Relaxed surfaces of GaB4As5 (C2)

Miller indices refer to the conventional cell with roughly a = 11.1 Å, b = 5.0 Å, c = 11.1 Å, beta = 90.0°. A slab's termination, or an adsorbate's site, needn't be the most stable one. Unless it was free, the lattice is the bulk crystal's, which may come from another functional.

A (21-1) slab (60 As, 48 B and 12 Ga atoms), relaxed in r2SCAN+rVV10 with the first 40 atoms held:
120
Lattice="12.2055 0 0 3.9271 14.2389 0 0 0 23.042" pbc="T T F"
As 5.623 3.51 10.544
B 5.684 9.894 10.541
As 5.655 11.981 10.453
As 3.623 0.653 10.563
As 9.409 0.72 10.591
B 5.591 1.395 10.589
Ga 11.677 1.432 10.615
As 11.403 3.774 10.644
Ga 1.516 4.283 10.591
B 7.575 4.281 10.57
As 7.565 6.398 10.58
B 3.669 7.062 10.579
B 9.512 7.142 10.597
As 3.784 9.105 10.615
As 9.488 9.26 10.583
B 11.42 10.036 10.635
As 11.497 12.129 10.58
B 7.579 12.772 10.56
B 13.46 12.905 10.643
As 13.821 6.619 10.847
As 4.691 6.3 12.195
As 6.602 0.718 12.322
B 2.705 1.381 12.321
B 8.549 1.461 12.338
As 8.525 3.579 12.325
B 4.72 4.214 12.283
As 10.533 6.448 12.321
B 6.616 7.091 12.302
As 6.587 9.212 12.305
As 12.373 9.278 12.333
B 8.555 9.953 12.33
As 8.587 12.068 12.285
Ga 4.48 12.841 12.332
B 10.538 12.839 12.312
As 2.821 3.424 12.357
B 10.456 4.355 12.377
B 12.497 7.225 12.384
Ga 14.64 9.991 12.357
As 14.367 12.332 12.386
As 0.652 0.938 12.589
As 3.76 9.121 6.71
As 9.195 1.104 6.831
As 1.773 6.383 6.789
As 11.081 12.056 6.907
As 3.603 0.638 6.987
As 5.556 3.501 7.023
As 7.413 6.351 7.04
As 9.331 9.201 7.014
As 5.519 12.044 7.023
As 11.683 4.043 7.092
Ga 11.45 1.705 7.307
Ga 13.228 13.027 7.3
B 3.498 7.229 7.435
B 5.393 10.041 7.496
B 11.066 10.122 7.515
B 5.365 1.506 7.553
B 7.315 4.363 7.58
B 1.418 4.541 7.552
B 9.175 7.224 7.573
B 7.323 12.903 7.554
As 2.703 3.465 8.649
Ga 14.757 9.961 8.707
As 0.79 0.605 8.758
B 2.695 1.372 8.793
B 8.505 1.442 8.848
B 4.626 4.231 8.823
Ga 12.694 7.099 8.755
As 6.611 9.167 8.846
As 12.393 9.442 8.846
B 4.622 12.794 8.838
As 6.582 0.652 8.883
As 8.577 3.523 8.885
B 10.495 4.323 8.875
As 4.613 6.331 8.853
As 10.411 6.362 8.874
B 6.568 7.078 8.88
B 8.527 9.945 8.867
As 8.565 12.04 8.877
B 10.5 12.789 8.858
As 14.775 12.319 8.99
As 3.709 0.644 13.99
As 9.611 0.724 14.043
B 5.617 1.448 14.02
As 5.636 3.565 14.029
B 7.569 4.3 14.021
As 7.628 6.397 13.977
B 9.553 7.177 14.002
As 9.568 9.266 14.02
B 11.483 10.029 14.038
As 11.512 12.118 14.007
B 7.662 12.805 14.029
As 11.47 3.537 14.082
As 13.505 6.552 14.144
B 5.674 9.992 14.139
B 13.422 12.891 14.11
B 11.581 1.477 14.196
As 5.757 12.031 14.209
Ga 1.589 4.196 14.302
Ga 3.655 7.068 14.268
As 3.671 9.425 14.396
B 8.347 1.642 15.306
B 10.243 4.483 15.34
B 8.375 10.155 15.349
B 10.306 13.006 15.323
B 6.526 7.273 15.402
B 12.189 7.357 15.377
B 14.296 10.165 15.369
B 4.589 4.498 15.519
Ga 2.367 1.703 15.716
Ga 4.143 13.037 15.672
As 6.56 0.765 15.815
As 8.459 3.628 15.849
As 10.397 6.488 15.839
As 12.455 9.331 15.796
As 6.64 9.256 15.917
As 8.549 12.147 15.882
As 14.17 12.105 15.938
As 12.291 1.118 16.185
As 4.948 6.344 16.265
As 2.874 3.911 16.43

A (112) slab (30 As, 24 B and 6 Ga atoms), relaxed in r2SCAN+rVV10 with the first 20 atoms held:
60
Lattice="6.0193 0 0 -1.889 14.3233 0 0 0 23.1751" pbc="T T F"
B 0.568 11.294 10.544
As 0.463 13.348 10.481
As 4.583 10.684 10.601
As 0.574 5.069 10.722
B 2.57 5.786 10.727
As 2.573 7.869 10.67
B 4.567 8.582 10.655
Ga 2.621 14.278 10.682
B 0.543 2.959 10.824
As 4.626 2.31 10.959
As 1.621 10.621 12.218
B 3.554 11.318 12.334
B -0.434 5.746 12.439
As -0.434 7.843 12.355
B 1.565 8.543 12.365
Ga 1.485 0.012 12.459
As 1.565 2.387 12.516
As 3.572 5.098 12.462
B 3.555 3.019 12.568
As 3.469 13.402 12.694
As 4.264 1.838 6.633
As 0.494 5.406 7.113
As 2.574 8.011 7.104
As 4.602 10.67 7.093
As 0.53 13.489 7.071
Ga 0.223 3.003 7.336
B 2.351 14.3 7.464
B 0.365 11.517 7.614
B 2.351 6.09 7.662
B 4.411 8.738 7.67
As 3.658 13.425 8.694
Ga 3.576 2.795 8.819
As 1.641 10.623 8.869
B 3.595 11.351 8.865
B -0.474 14.169 8.854
As 3.591 5.197 8.962
B -0.422 5.817 9.009
As -0.38 7.877 8.992
B 1.59 8.559 8.953
As 1.376 1.94 9.129
As 4.437 10.532 14.029
As 0.572 5.054 14.146
B 2.516 5.791 14.127
As 2.533 7.857 14.088
B 4.517 8.49 14.051
As 4.629 2.203 14.226
B 0.546 2.99 14.21
B 4.57 0.081 14.385
Ga 0.647 11.306 14.355
As 0.757 13.724 14.551
B 3.349 3.132 15.443
B -0.72 5.932 15.381
B 1.305 8.658 15.511
B 1.336 0.385 15.647
As 3.508 5.115 15.896
As -0.572 7.881 15.873
Ga 3.334 11.593 15.889
As 1.533 2.386 16.005
As 3.656 14.003 16.242
As 1.367 10.362 16.568

A (301) slab (60 As, 48 B and 12 Ga atoms), relaxed in r2SCAN+rVV10:
120
Lattice="4.9411 0 0 0 35.1594 0 0 0 23.0972" pbc="T T F"
As 1.398 0.472 6.453
As 1.608 10.573 6.825
As 1.151 24.912 6.926
As 1.009 31.358 6.945
As 1.174 3.77 7.085
As 1.116 20.687 7.069
As 1.223 28.148 7.137
As 1.139 7.124 7.186
As 1.275 14.111 7.217
Ga 2.205 33.453 7.186
As 1.192 17.446 7.28
B 2.241 2.05 7.433
Ga 2.258 22.802 7.351
B 2.239 8.812 7.645
B 2.337 12.368 7.627
B 2.256 26.464 7.611
B 2.212 29.854 7.611
B 2.197 5.439 7.692
B 2.225 19.133 7.726
B 2.251 15.787 7.801
Ga 0.197 0.091 8.594
As 3.718 2.017 8.817
Ga 0.199 10.477 8.798
As 3.919 12.505 8.794
As 4.138 22.825 8.787
B 0.145 24.735 8.814
B 0.019 3.671 8.896
B 0.096 20.922 8.93
As 3.789 26.417 8.922
B 0.019 28.144 8.917
As 3.751 29.851 8.925
B 0.075 31.504 8.869
As 3.866 33.208 8.902
As 3.761 5.354 8.97
B 0.011 7.027 9.016
B 0.079 14.232 9.012
As 3.74 19.272 9.044
As 3.662 8.646 9.053
As 3.781 15.876 9.088
B 0.031 17.576 9.087
As 1.65 0.016 10.499
As 1.354 24.827 10.48
B 2.579 1.895 10.573
As 1.274 3.583 10.589
Ga 2.587 22.808 10.614
B 2.524 26.519 10.635
As 1.26 28.193 10.614
B 2.505 29.893 10.635
As 1.294 31.614 10.57
B 2.614 33.307 10.576
B 2.489 5.289 10.667
As 1.248 6.984 10.726
As 1.199 20.872 10.696
B 2.536 8.635 10.819
Ga 2.599 12.293 10.8
As 1.23 14.232 10.76
B 2.521 15.86 10.81
As 1.286 17.557 10.777
B 2.503 19.249 10.775
As 1.351 10.296 10.885
As 3.822 1.982 12.212
B 0.065 3.643 12.278
B 0.033 28.189 12.322
As 3.757 29.88 12.321
B 0.051 31.578 12.287
As 3.7 33.205 12.337
Ga 0.128 35.144 12.298
As 3.719 5.294 12.372
B 0.018 6.99 12.43
As 3.67 26.566 12.402
As 3.744 8.695 12.508
B 0.109 10.384 12.524
B 0.143 14.131 12.521
As 3.764 15.824 12.527
B 0.034 17.545 12.462
As 3.73 19.244 12.483
B 0.053 20.919 12.462
Ga 0.117 24.63 12.483
As 4.12 12.262 12.599
As 3.825 22.611 12.617
As 1.192 3.632 14.045
B 2.502 29.862 14.01
As 1.311 31.561 14.01
B 2.482 5.251 14.081
As 1.29 6.924 14.127
As 1.27 28.166 14.054
B 2.55 33.206 14.086
B 2.489 8.608 14.201
As 1.396 14.23 14.195
B 2.546 15.933 14.229
As 1.281 17.587 14.173
B 2.489 19.294 14.18
As 1.319 21.021 14.175
B 2.566 26.516 14.168
Ga 2.669 1.801 14.299
As 1.248 10.261 14.28
B 2.615 22.703 14.284
As 1.667 24.613 14.311
As 1.449 34.933 14.303
Ga 2.668 12.187 14.504
B 4.721 31.651 15.297
B 4.668 6.84 15.405
B 4.696 28.304 15.371
B 4.709 3.466 15.452
B 4.682 17.584 15.486
B 4.726 20.973 15.486
B 4.807 35.07 15.47
B 4.712 10.228 15.664
Ga 4.729 24.636 15.746
As 3.662 29.991 15.817
As 3.609 5.154 15.912
Ga 4.676 13.985 15.911
As 3.746 33.327 15.88
As 3.645 8.508 16.013
As 3.694 19.29 15.96
As 3.586 26.75 16.029
As 3.48 16.08 16.152
As 3.622 22.526 16.171
As 4.079 1.705 16.272
As 3.869 11.807 16.644
